Relaxed structures: Im-3m Li(110) on P4/mmm MnGa(110)

10 cells of Li(110) on 3 of MnGa(110), with [1-1-2] along [1-1-2]; the film is strained by +3.1% and −2.9% in the plane and +0.1% along its normal. The learned potential PET-MAD placed the film on the substrate, for up to three pairs of terminations. DFT then relaxed up to 6 Å on each side of the interface, with the rest of the substrate held and the rest of the film rigid, and the same atoms of each slab alone.

The interface (Ga36Li50Mn36), relaxed in r2SCAN+rVV10:
122
Lattice="3.9116 7.2831 0 -7.8233 7.2831 0 0 0 34.56" pbc="T T F"
Ga 0 1.821 6.508
Mn -1.956 3.642 6.508
Mn 1.956 3.642 6.508
Ga -3.912 5.462 6.508
Ga 0 5.462 6.508
Mn -5.867 7.283 6.508
Mn -1.956 7.283 6.508
Mn 1.956 7.283 6.508
Ga -3.912 9.104 6.508
Ga 0 9.104 6.508
Mn -1.956 10.925 6.508
Ga -3.912 12.745 6.508
Mn 0 0 8.464
Ga -1.956 1.821 8.464
Mn -3.912 3.642 8.464
Mn 0 3.642 8.464
Ga -5.867 5.462 8.464
Ga -1.956 5.462 8.464
Ga 1.956 5.462 8.464
Mn -3.912 7.283 8.464
Mn 0 7.283 8.464
Ga -5.867 9.104 8.464
Ga -1.956 9.104 8.464
Mn -3.912 10.925 8.464
Ga 0 1.821 10.42
Mn -1.956 3.642 10.42
Mn 1.956 3.642 10.42
Ga -3.912 5.462 10.42
Ga 0 5.462 10.42
Mn -5.867 7.283 10.42
Mn -1.956 7.283 10.42
Mn 1.956 7.283 10.42
Ga -3.912 9.104 10.42
Ga 0 9.104 10.42
Mn -1.956 10.925 10.42
Ga -3.912 12.745 10.42
Mn -3.909 3.641 12.345
Mn -0.003 3.644 12.347
Mn -7.821 7.282 12.345
Mn -3.913 7.282 12.347
Mn 0.002 7.285 12.348
Mn -3.91 10.925 12.342
Ga -1.954 1.824 12.365
Ga -1.957 5.463 12.37
Ga 1.957 5.463 12.365
Ga -5.867 9.107 12.363
Ga -1.955 9.104 12.363
Ga -1.954 12.741 12.37
Ga 0.001 1.828 14.33
Mn -1.958 3.632 14.315
Ga -3.917 5.457 14.323
Ga 0 5.465 14.312
Mn -5.87 7.295 14.295
Mn -1.956 7.3 14.297
Mn 1.962 7.301 14.296
Ga -3.914 9.107 14.328
Ga 0.006 9.108 14.335
Mn -5.864 10.919 14.294
Mn -1.952 10.897 14.303
Ga -3.902 12.735 14.319
Ga 1.998 5.472 16.249
Mn -3.913 3.65 16.296
Mn 0.005 3.67 16.276
Ga -1.99 5.489 16.282
Mn -7.806 7.279 16.254
Mn -3.932 7.283 16.259
Mn 0.01 7.267 16.262
Ga -5.88 9.116 16.325
Ga -1.956 9.069 16.346
Mn -3.915 10.913 16.292
Ga -1.959 12.731 16.299
Ga -1.934 1.819 16.375
Li 1.841 3.913 18.332
Li 0.183 1.62 18.448
Li -1.812 3.893 18.382
Li 1.792 7.056 18.376
Li -1.771 7.17 18.402
Li 0.152 9.189 18.433
Li -2.011 10.732 18.37
Li -4.236 5.621 18.494
Li -4.179 8.941 18.462
Li -3.609 12.904 18.481
Li -0.021 5.18 20.393
Li -5.715 7.833 20.706
Li -3.483 3.603 20.85
Li -2.44 9.256 20.89
Li -5.071 10.857 20.922
Li -0.697 2.35 20.96
Li -2.902 6.418 20.993
Li 3.011 6.628 20.986
Li 0.25 7.953 20.986
Li -2.164 12.2 21.001
Li 1.013 2.84 23.313
Li -1.725 4.297 23.313
Li -4.463 5.754 23.313
Li 1.404 5.754 23.313
Li -7.202 7.21 23.313
Li -1.334 7.21 23.313
Li -4.072 8.667 23.313
Li 1.795 8.667 23.313
Li -0.943 10.123 23.313
Li -3.681 11.58 23.313
Li -0.547 2.104 25.731
Li -3.285 3.561 25.731
Li -0.156 5.017 25.731
Li -2.894 6.474 25.731
Li 2.974 6.474 25.731
Li -5.632 7.93 25.731
Li 0.235 7.93 25.731
Li -2.503 9.387 25.731
Li -5.241 10.844 25.731
Li -2.111 12.3 25.731
Li 1.014 2.841 28.094
Li -1.724 4.298 28.094
Li -4.463 5.754 28.094
Li 1.405 5.754 28.094
Li -7.201 7.211 28.094
Li -1.333 7.211 28.094
Li -4.071 8.668 28.094
Li 1.796 8.668 28.094
Li -0.942 10.124 28.094
Li -3.68 11.581 28.094

The strained slab of Im-3m Li(110) alone (Li50), relaxed in r2SCAN+rVV10:
50
Lattice="3.9116 7.2831 0 -7.8233 7.2831 0 0 0 23.04" pbc="T T F"
Li 1.017 2.843 6.742
Li -1.721 4.3 6.742
Li -4.459 5.756 6.742
Li 1.409 5.756 6.742
Li -7.197 7.213 6.742
Li -1.33 7.213 6.742
Li -4.068 8.67 6.742
Li 1.8 8.67 6.742
Li -0.938 10.126 6.742
Li -3.677 11.583 6.742
Li -0.544 2.109 9.104
Li -3.282 3.566 9.104
Li -0.153 5.022 9.104
Li -2.891 6.479 9.104
Li 2.976 6.479 9.104
Li -5.629 7.936 9.104
Li 0.238 7.936 9.104
Li -2.5 9.392 9.104
Li -5.238 10.849 9.104
Li -2.109 12.305 9.104
Li 1.017 2.841 11.517
Li -1.721 4.298 11.517
Li -4.459 5.754 11.517
Li 1.408 5.754 11.517
Li -7.197 7.211 11.517
Li -1.33 7.211 11.517
Li -4.068 8.667 11.517
Li 1.799 8.667 11.517
Li -0.939 10.124 11.517
Li -3.677 11.581 11.517
Li -0.543 2.104 13.934
Li -3.281 3.561 13.934
Li -0.151 5.018 13.934
Li -2.89 6.474 13.934
Li 2.978 6.474 13.934
Li -5.628 7.931 13.934
Li 0.24 7.931 13.934
Li -2.498 9.388 13.934
Li -5.237 10.844 13.934
Li -2.107 12.301 13.934
Li 1.018 2.842 16.298
Li -1.72 4.298 16.298
Li -4.459 5.755 16.298
Li 1.409 5.755 16.298
Li -7.197 7.212 16.298
Li -1.329 7.212 16.298
Li -4.067 8.668 16.298
Li 1.8 8.668 16.298
Li -0.938 10.125 16.298
Li -3.676 11.581 16.298
